Relaxed structures from a DFT study of the reaction N-H* + MgCp2 → N-Mg(C5H5)* + CpH (first ligand exchange) on Si(100)-(2×1), with one NH2 and one H on each dimer, and every NH2 on the same side of the row

They can include metastable forms, forms that only their symmetry keeps from distorting, and reference structures, such as a clean host or a free molecule. Many lattices were held, and may come from another functional. Learned potentials proposed many of the starting structures, and made any amorphous part.

A slab (5 C, 32 H, 1 Mg, 4 N and 56 Si atoms), relaxed in r2SCAN+rVV10 with the first 32 atoms held:
98
Lattice="10.8715 0 0 0 10.8715 0 0 0 27.5" pbc="T T F"
H 0.806 0.806 6.005
H 6.239 0.804 6
H 1.912 1.912 6.005
H 7.35 1.914 6
H 3.524 3.524 6.005
H 8.957 3.522 6
H 4.63 4.63 6.005
H 10.068 4.632 6
H 0.804 6.239 6
H 6.242 6.242 6.005
H 7.348 7.348 6.005
H 1.914 7.35 6
H 3.522 8.957 6
H 8.959 8.959 6.005
H 4.632 10.068 6
H 10.066 10.066 6.005
Si 0 0 6.928
Si 5.436 0 6.928
Si 2.718 2.718 6.928
Si 8.154 2.718 6.928
Si 0 5.436 6.928
Si 5.436 5.436 6.928
Si 2.718 8.154 6.928
Si 8.154 8.154 6.928
Si 4.077 1.359 8.287
Si 9.513 1.359 8.287
Si 1.359 4.077 8.287
Si 6.795 4.077 8.287
Si 4.077 6.795 8.287
Si 9.513 6.795 8.287
Si 1.359 9.513 8.287
Si 6.795 9.513 8.287
Si 8.128 0.024 9.642
Si 5.454 2.695 9.641
Si 10.848 2.741 9.64
Si 8.176 5.418 9.642
Si 2.695 5.459 9.643
Si 0.022 8.128 9.639
Si 5.415 8.176 9.643
Si 2.746 10.848 9.64
Si 1.364 1.36 10.91
Si 4.077 4.079 10.919
Si 6.8 6.802 10.923
Si 9.508 9.505 10.91
Si 6.784 1.357 11.078
Si 9.513 4.079 11.073
Si 1.358 6.795 11.079
Si 4.08 9.512 11.08
Si 2.715 2.72 12.237
Si 5.446 5.43 12.232
Si 8.154 8.163 12.248
Si 0.018 10.851 12.209
Si 8.151 2.717 12.461
Si 0 5.432 12.477
Si 2.728 8.146 12.474
Si 5.443 10.858 12.489
Si 9.574 1.253 13.662
Si 4 1.427 13.719
Si 1.444 4.021 13.736
Si 6.732 4.145 13.727
Si 4.171 6.727 13.714
Si 9.446 6.868 13.72
Si 1.279 9.562 13.718
Si 6.901 9.464 13.756
Si 2.191 0.501 14.919
Si 0.471 2.196 14.873
Si 4.934 3.212 14.931
Si 7.645 5.953 14.931
Si 10.345 8.669 14.934
Si 3.261 4.947 14.966
Si 5.947 7.68 14.967
Si 8.663 10.438 15.036
H 2.529 0.176 16.344
H 5.281 2.832 16.336
H 8.039 5.579 16.325
H 10.766 8.269 16.316
N 8.357 0.199 16.573
N 10.777 2.597 16.563
N 3.022 5.428 16.625
N 5.595 8.164 16.596
H 10.636 3.604 16.651
H 5.261 9.108 16.741
H 2.343 6.148 16.836
H 0.633 2.385 17.245
H 5.066 7.516 17.169
H 7.815 10.445 17.166
H 3.027 4.723 17.349
Mg 8.941 1.845 17.483
H 6.82 4.032 17.888
C 7.514 3.447 18.476
H 9.322 4.752 18.533
C 8.839 3.824 18.813
H 6.326 1.635 19.01
C 7.249 2.195 19.085
C 9.398 2.796 19.612
C 8.412 1.788 19.779
H 10.386 2.798 20.055
H 8.526 0.876 20.351

A slab (5 C, 32 H, 1 Mg, 4 N and 56 Si atoms), relaxed in r2SCAN+rVV10 with the first 32 atoms held:
98
Lattice="10.8715 0 0 0 10.8715 0 0 0 27.5" pbc="T T F"
H 0.806 0.806 6.006
H 6.239 0.804 6
H 1.912 1.912 6.006
H 7.35 1.914 6
H 3.524 3.524 6.006
H 8.957 3.522 6
H 4.63 4.63 6.006
H 10.068 4.632 6
H 0.804 6.239 6
H 6.242 6.242 6.006
H 7.348 7.348 6.006
H 1.914 7.35 6
H 3.522 8.957 6
H 8.959 8.959 6.006
H 4.632 10.068 6
H 10.066 10.066 6.006
Si 0 0 6.928
Si 5.436 0 6.928
Si 2.718 2.718 6.928
Si 8.154 2.718 6.928
Si 0 5.436 6.928
Si 5.436 5.436 6.928
Si 2.718 8.154 6.928
Si 8.154 8.154 6.928
Si 4.077 1.359 8.287
Si 9.513 1.359 8.287
Si 1.359 4.077 8.287
Si 6.795 4.077 8.287
Si 4.077 6.795 8.287
Si 9.513 6.795 8.287
Si 1.359 9.513 8.287
Si 6.795 9.513 8.287
Si 8.131 0.024 9.641
Si 5.45 2.7 9.644
Si 10.848 2.743 9.642
Si 8.179 5.414 9.641
Si 2.696 5.457 9.646
Si 0.025 8.124 9.64
Si 5.414 8.176 9.641
Si 2.743 10.851 9.641
Si 1.366 1.366 10.914
Si 4.067 4.072 10.933
Si 6.793 6.791 10.915
Si 9.514 9.507 10.906
Si 6.793 1.364 11.073
Si 9.519 4.086 11.08
Si 1.357 6.788 11.084
Si 4.076 9.509 11.077
Si 5.442 5.429 12.237
Si 8.159 8.149 12.227
Si 0.022 10.852 12.209
Si 2.699 2.724 12.26
Si 5.436 0.003 12.469
Si 8.157 2.722 12.465
Si 0.016 5.422 12.498
Si 2.726 8.141 12.475
Si 9.619 1.294 13.664
Si 3.996 1.418 13.718
Si 6.735 4.148 13.731
Si 4.163 6.72 13.723
Si 9.441 6.864 13.718
Si 6.864 9.438 13.711
Si 1.312 9.592 13.717
Si 1.415 3.985 13.786
Si 2.194 0.528 14.941
Si 4.928 3.211 14.919
Si 7.651 5.95 14.946
Si 10.375 8.671 14.908
Si 8.685 10.388 14.872
Si 0.42 2.215 15.043
Si 3.246 4.937 14.97
Si 5.949 7.664 14.968
H 2.604 0.104 16.321
H 5.28 2.827 16.322
H 8.041 5.592 16.344
H 10.7 8.338 16.335
N 8.294 0.031 16.575
N 10.628 2.512 16.573
N 3.047 5.418 16.636
N 5.637 8.181 16.607
H 7.284 0.127 16.683
H 5.001 8.967 16.695
H 2.394 6.166 16.835
H 0.301 3.155 17.143
H 5.314 7.447 17.23
H 8.53 10.151 17.223
H 2.94 4.686 17.327
Mg 8.999 1.87 17.489
H 6.815 4.001 17.835
H 6.051 1.495 18.432
C 7.37 3.295 18.44
C 6.969 1.972 18.755
C 8.602 3.544 19.094
H 9.166 4.466 19.051
C 7.961 1.397 19.584
C 8.973 2.37 19.793
H 7.937 0.402 20.012
H 9.86 2.242 20.401

A slab (5 C, 32 H, 1 Mg, 4 N and 56 Si atoms), relaxed in r2SCAN+rVV10 with the first 32 atoms held:
98
Lattice="10.8715 0 0 0 10.8715 0 0 0 27.5" pbc="T T F"
H 0.806 0.806 6.006
H 6.239 0.804 6
H 1.912 1.912 6.006
H 7.35 1.914 6
H 3.524 3.524 6.006
H 8.957 3.522 6
H 4.63 4.63 6.006
H 10.068 4.632 6
H 0.804 6.239 6
H 6.242 6.242 6.006
H 7.348 7.348 6.006
H 1.914 7.35 6
H 3.522 8.957 6
H 8.959 8.959 6.006
H 4.632 10.068 6
H 10.066 10.066 6.006
Si 0 0 6.928
Si 5.436 0 6.928
Si 2.718 2.718 6.928
Si 8.154 2.718 6.928
Si 0 5.436 6.928
Si 5.436 5.436 6.928
Si 2.718 8.154 6.928
Si 8.154 8.154 6.928
Si 4.077 1.359 8.287
Si 9.513 1.359 8.287
Si 1.359 4.077 8.287
Si 6.795 4.077 8.287
Si 4.077 6.795 8.287
Si 9.513 6.795 8.287
Si 1.359 9.513 8.287
Si 6.795 9.513 8.287
Si 8.132 0.024 9.638
Si 5.449 2.703 9.645
Si 10.849 2.742 9.643
Si 8.175 5.415 9.642
Si 2.696 5.457 9.645
Si 0.029 8.123 9.639
Si 5.412 8.177 9.643
Si 2.744 10.847 9.639
Si 1.368 1.361 10.91
Si 4.066 4.079 10.936
Si 6.787 6.79 10.918
Si 9.518 9.507 10.901
Si 6.793 1.365 11.067
Si 9.517 4.087 11.079
Si 1.364 6.792 11.086
Si 4.071 9.506 11.08
Si 8.163 8.147 12.218
Si 0.022 10.851 12.206
Si 2.705 2.715 12.254
Si 5.43 5.44 12.252
Si 5.435 0.004 12.459
Si 8.155 2.722 12.461
Si 0.015 5.43 12.491
Si 2.729 8.136 12.492
Si 9.621 1.296 13.657
Si 4.005 1.418 13.719
Si 6.731 4.149 13.724
Si 9.445 6.872 13.72
Si 6.862 9.434 13.687
Si 1.305 9.59 13.719
Si 1.402 3.971 13.764
Si 4.151 6.712 13.767
Si 2.199 0.526 14.928
Si 4.935 3.216 14.926
Si 7.658 5.942 14.938
Si 10.366 8.679 14.926
Si 8.667 10.397 14.855
Si 0.425 2.209 15.042
Si 3.199 4.897 14.979
Si 5.972 7.665 14.964
H 2.597 0.113 16.315
H 5.319 2.836 16.326
H 8.027 5.581 16.342
H 10.702 8.325 16.342
H 7.564 0.885 16.412
N 8.261 0.144 16.514
N 10.665 2.447 16.596
N 2.705 5.134 16.63
N 5.756 8.211 16.615
H 1.855 5.656 16.8
H 5.009 8.878 16.776
H 7.804 10.286 17.063
H 0.395 3.04 17.167
H 3.4 5.374 17.323
H 5.723 7.501 17.337
Mg 9.875 0.979 17.686
H 0.908 9.622 18.567
H 9.172 9.166 19.038
C 0.21 10.321 19.01
C 9.707 10.082 19.259
H 1.486 1.234 19.419
C 0.518 0.753 19.474
C 9.16 0.373 19.855
C 10.204 1.327 19.988
H 8.139 0.498 20.192
H 10.112 2.313 20.426
